Relaxed surfaces of RuIrZn6 (P-3m1)

Miller indices refer to the conventional cell with roughly a = 5.4 Å, c = 8.7 Å. A slab's termination, or an adsorbate's site, needn't be the most stable one. Unless it was free, the lattice is the bulk crystal's, which may come from another functional.

A (0001) slab (2 Ir, 2 Ru and 12 Zn atoms), relaxed in r2SCAN:
16
Lattice="5.3589 0 0 -2.6795 4.6409 0 0 0 20.9862" pbc="T T F"
Zn 1.318 0.761 7.124
Zn 4.041 0.761 7.124
Zn 2.679 3.119 7.124
Ir 0 3.094 7.409
Ru 2.679 1.547 9.259
Zn 0 1.574 9.468
Zn -1.317 3.854 9.468
Zn 1.317 3.854 9.468
Zn 1.363 0.787 11.519
Zn 3.996 0.787 11.519
Zn 2.679 3.067 11.519
Ru 0 3.094 11.728
Ir 2.679 1.547 13.577
Zn 0 1.522 13.862
Zn -1.361 3.88 13.862
Zn 1.361 3.88 13.862

A (0001) slab with C added as an adsorbate (1 C, 2 Ir, 2 Ru and 12 Zn atoms), relaxed in r2SCAN with the first 8 atoms held:
17
Lattice="5.3589 0 0 -2.6795 4.6409 0 0 0 20.9862" pbc="T T F"
Zn 1.318 0.761 5.874
Zn 4.041 0.761 5.874
Zn 2.679 3.119 5.874
Ir 0 3.094 6.159
Ru 2.679 1.547 8.009
Zn 0 1.574 8.218
Zn -1.317 3.854 8.218
Zn 1.317 3.854 8.218
Zn 4.017 0.81 10.264
Zn 2.71 3.074 10.264
Zn 1.411 0.814 10.36
Ru -0.011 3.088 10.408
Zn 1.444 3.928 12.385
Ir 2.874 1.659 12.548
Zn 0.035 1.636 12.716
Zn -1.245 3.853 12.716
C 1.683 0.971 13.708

A (0001) slab with C added as an adsorbate (1 C, 2 Ir, 2 Ru and 12 Zn atoms), relaxed in r2SCAN with the first 8 atoms held:
17
Lattice="5.3589 0 0 -2.6795 4.6409 0 0 0 20.9862" pbc="T T F"
Zn 1.318 0.761 5.874
Zn 4.041 0.761 5.874
Zn 2.679 3.119 5.874
Ir 0 3.094 6.159
Ru 2.679 1.547 8.009
Zn 0 1.574 8.218
Zn -1.317 3.854 8.218
Zn 1.317 3.854 8.218
Zn 1.365 0.788 10.311
Zn 3.995 0.787 10.309
Zn 2.68 3.066 10.313
Ru 0 3.093 10.375
Zn -0.001 1.535 12.582
Zn -1.353 3.879 12.58
Zn 1.352 3.88 12.58
Ir 2.678 1.551 12.974
C 2.674 1.562 14.67

A (0001) slab with C added as an adsorbate (1 C, 2 Ir, 2 Ru and 12 Zn atoms), relaxed in r2SCAN with the first 8 atoms held:
17
Lattice="5.3589 0 0 -2.6795 4.6409 0 0 0 20.9862" pbc="T T F"
Zn 1.318 0.761 5.874
Zn 4.041 0.761 5.874
Zn 2.679 3.119 5.874
Ir 0 3.094 6.159
Ru 2.679 1.547 8.009
Zn 0 1.574 8.218
Zn -1.317 3.854 8.218
Zn 1.317 3.854 8.218
Zn 1.34 0.774 10.258
Zn 3.973 0.792 10.317
Zn 2.673 3.044 10.317
Ru -0.019 3.083 10.423
Zn 1.412 3.909 12.469
Ir 2.782 1.606 12.627
Zn 0.185 1.571 12.687
Zn -1.227 4.015 12.687
C 3.881 2.241 13.85

A (0001) slab with CH3 added as an adsorbate (1 C, 3 H, 2 Ir, 2 Ru and 12 Zn atoms), relaxed in r2SCAN with the first 8 atoms held:
20
Lattice="5.3589 0 0 -2.6795 4.6409 0 0 0 20.9862" pbc="T T F"
Zn 1.318 0.761 5.874
Zn 4.041 0.761 5.874
Zn 2.679 3.119 5.874
Ir 0 3.094 6.159
Ru 2.679 1.547 8.009
Zn 0 1.574 8.218
Zn -1.317 3.854 8.218
Zn 1.317 3.854 8.218
Zn 1.368 0.79 10.269
Zn 3.991 0.79 10.269
Zn 2.68 3.061 10.269
Ru 0 3.094 10.479
Ir 2.679 1.546 12.461
Zn 0.001 1.515 12.557
Zn -1.368 3.883 12.558
Zn 1.368 3.884 12.557
C 2.687 1.547 14.626
H 2.566 0.536 15.015
H 3.624 1.945 15.016
H 1.874 2.157 15.018

A (0001) slab with CH3 added as an adsorbate (1 C, 3 H, 2 Ir, 2 Ru and 12 Zn atoms), relaxed in r2SCAN with the first 8 atoms held:
20
Lattice="5.3589 0 0 -2.6795 4.6409 0 0 0 20.9862" pbc="T T F"
Zn 1.318 0.761 5.874
Zn 4.041 0.761 5.874
Zn 2.679 3.119 5.874
Ir 0 3.094 6.159
Ru 2.679 1.547 8.009
Zn 0 1.574 8.218
Zn -1.317 3.854 8.218
Zn 1.317 3.854 8.218
Zn 1.37 0.753 10.292
Zn 4.01 0.779 10.264
Zn 2.713 3.078 10.292
Ru 0.02 3.082 10.467
Ir 2.689 1.541 12.263
Zn 0.036 1.486 12.618
Zn 1.41 3.866 12.618
Zn -1.23 3.804 12.887
C -0.28 3.255 14.687
H -0.223 2.199 14.961
H 0.663 3.735 14.961
H -1.064 3.708 15.301
